Relaxed structures: R-3c TeO3(01-12) on P3221 SiO2(10-10)

1 cell of TeO3(01-12) on 1 of SiO2(10-10), with [2-1-10] along [1-210]; the film is strained by +3.9% and −0.2% in the plane and +0.1% along its normal. The learned potential PET-MAD placed the film on the substrate, for up to three pairs of terminations. DFT then relaxed up to 6 Å on each side of the interface, with the rest of the substrate held and the rest of the film rigid, and the same atoms of each slab alone.

The strained slab of R-3c TeO3(01-12) alone (36 O and 12 Te atoms), relaxed in r2SCAN+rVV10:
48
Lattice="4.874 0 0 0 5.3827 0 0 0 34.56" pbc="T T F"
O 2.01 5.211 6.539
O 0.355 1.555 7.752
O 4.627 4.194 7.869
Te 1.402 5.269 8.204
Te 3.854 2.591 8.535
O 2.236 3.539 8.817
O 2.886 1.002 8.906
O 0.75 0.014 10.083
O 4.614 2.714 10.231
O 2.973 4.476 11.439
O 2.32 1.812 11.467
Te 1.418 0.146 11.9
Te 3.863 2.84 11.979
O 4.734 1.173 12.423
O 0.545 3.87 12.426
O 2.099 0.309 13.729
O 3.183 3.006 13.731
O 0.548 2.142 15.037
O 4.729 4.835 15.041
Te 1.423 0.462 15.507
Te 3.859 3.154 15.507
O 2.982 1.479 15.979
O 2.297 4.166 15.977
O 0.746 0.615 17.284
O 4.536 3.301 17.282
O 2.292 2.444 18.594
O 2.985 5.134 18.59
Te 1.422 0.764 19.06
Te 3.86 3.455 19.061
O 4.734 1.775 19.53
O 0.545 4.471 19.532
O 2.099 0.91 20.836
O 3.183 3.607 20.837
O 4.729 0.053 22.148
O 0.548 2.744 22.143
Te 1.421 1.074 22.595
Te 3.861 3.77 22.666
O 2.97 2.097 23.135
O 2.295 4.808 23.158
O 0.634 1.201 24.349
O 4.553 3.908 24.505
O 2.379 2.945 25.659
O 3.055 0.395 25.768
Te 1.417 1.338 26.042
Te 3.879 4.041 26.368
O 0.653 5.11 26.752
O 0.034 2.37 26.86
O 3.252 4.099 28.05

The interface (66 O, 15 Si and 12 Te atoms), relaxed in r2SCAN+rVV10:
93
Lattice="4.874 0 0 0 5.3827 0 0 0 56" pbc="T T F"
O 0.984 3.945 6.805
O 2.753 0.761 7.043
Si 1.468 5.165 7.594
Si 3.839 1.584 7.812
O 0.406 1.032 7.9
O 3.558 2.802 8.756
O 1.97 4.863 9.158
Si 2.636 3.586 9.854
O 1.626 2.469 10.428
O 3.572 4.16 11.04
O 4.532 1.18 11.563
Si 1.129 1.802 11.808
Si 3.569 0 12.109
O 2.092 0.604 12.335
O 1.107 2.984 12.903
O 4.112 4.779 13.501
Si 0.173 3.588 14.069
O 4.112 2.398 14.637
O 1.107 4.193 15.235
O 2.092 1.19 15.804
Si 3.569 1.794 16.03
Si 1.132 0 16.33
O 4.529 0.604 16.556
O 3.544 2.984 17.124
O 1.675 4.779 17.722
Si 2.61 3.588 18.29
O 1.675 2.398 18.858
O 3.544 4.193 19.456
O 4.529 1.19 20.025
Si 1.132 1.794 20.251
Si 3.569 0 20.551
O 2.092 0.604 20.777
O 1.107 2.984 21.345
O 4.106 4.773 21.941
Si 0.22 3.633 22.525
O 4.211 2.446 23.186
O 1.217 4.327 23.583
O 2.24 1.228 24.484
Si 3.729 1.841 24.604
Si 1.253 5.37 24.82
O 4.669 0.62 25.07
O 3.806 3.062 25.669
O 1.674 4.535 26.131
Si 2.883 3.725 26.816
O 2.396 2.43 27.695
O 3.654 4.869 27.693
O 0.89 0.582 28.94
O 0.282 3.252 29.006
Te 1.814 2.204 29.492
Te 4.248 4.881 29.493
O 3.353 1.144 29.93
O 2.712 3.836 30.041
O 1.131 2.042 31.275
O 0.084 4.767 31.269
O 2.723 0.283 32.566
O 3.384 2.965 32.58
Te 1.829 1.931 33.06
Te 4.268 4.624 33.058
O 0.271 0.902 33.539
O 0.956 3.599 33.536
O 2.507 1.767 34.844
O 3.591 4.463 34.842
O 0.268 2.63 36.149
O 0.961 5.321 36.154
Te 1.831 1.618 36.62
Te 4.267 4.31 36.62
O 3.393 0.607 37.09
O 2.708 3.293 37.092
O 1.154 1.471 38.395
O 0.07 4.157 38.397
O 3.398 2.329 39.707
O 2.705 5.021 39.703
Te 1.83 1.318 40.173
Te 4.268 4.009 40.173
O 0.271 0.301 40.645
O 0.956 2.997 40.643
O 3.591 3.862 41.949
O 2.507 1.165 41.95
O 0.268 2.029 43.256
O 0.961 4.719 43.26
Te 4.269 3.698 43.708
Te 1.829 1.002 43.779
O 2.72 2.676 44.248
O 3.395 5.347 44.271
O 0.183 3.571 45.462
O 1.138 0.864 45.618
O 3.311 1.827 46.772
O 2.635 4.378 46.881
Te 4.274 3.434 47.155
Te 1.811 0.732 47.481
O 0.163 5.045 47.865
O 0.782 2.402 47.973
O 2.439 0.674 49.163
